Relaxed crystal structures

Au5Si2 (Cmcm), relaxed in r2SCAN:
{"group": "Cmcm", "cell": {"a": 4.227, "b": 27.942, "c": 4.245}, "sites": [["Au", "4c", 0, 0.0382, 0.25], ["Au", "4c", 0, 0.2502, 0.25], ["Au", "4c", 0, 0.4605, 0.25], ["Au", "4c", 0, 0.613, 0.25], ["Au", "4c", 0, 0.8279, 0.25], ["Si", "4c", 0, 0.6964, 0.25], ["Si", "4c", 0, 0.9119, 0.25]]}

Ag5Si2 (Cmcm), relaxed in r2SCAN:
{"group": "Cmcm", "cell": {"a": 4.039, "b": 30.012, "c": 4.01}, "sites": [["Ag", "4c", 0, 0.0357, 0.25], ["Ag", "4c", 0, 0.2501, 0.25], ["Ag", "4c", 0, 0.4635, 0.25], ["Ag", "4c", 0, 0.6075, 0.25], ["Ag", "4c", 0, 0.8223, 0.25], ["Si", "4c", 0, 0.6903, 0.25], ["Si", "4c", 0, 0.9062, 0.25]]}

Cu5Sn2 (Cmcm), relaxed in r2SCAN:
{"group": "Cmcm", "cell": {"a": 3.88, "b": 28.059, "c": 3.874}, "sites": [["Cu", "4c", 0, 0.0288, 0.25], ["Cu", "4c", 0, 0.2499, 0.25], ["Cu", "4c", 0, 0.4721, 0.25], ["Cu", "4c", 0, 0.5853, 0.25], ["Cu", "4c", 0, 0.8078, 0.25], ["Sn", "4c", 0, 0.6801, 0.25], ["Sn", "4c", 0, 0.9022, 0.25]]}

Cu5Sn2 (Cmcm), relaxed in PBEsol:
{"group": "Cmcm", "cell": {"a": 3.839, "b": 28.192, "c": 3.827}, "sites": [["Cu", "4c", 0, 0.0289, 0.25], ["Cu", "4c", 0, 0.25, 0.25], ["Cu", "4c", 0, 0.4719, 0.25], ["Cu", "4c", 0, 0.5854, 0.25], ["Cu", "4c", 0, 0.8077, 0.25], ["Sn", "4c", 0, 0.6794, 0.25], ["Sn", "4c", 0, 0.9011, 0.25]]}
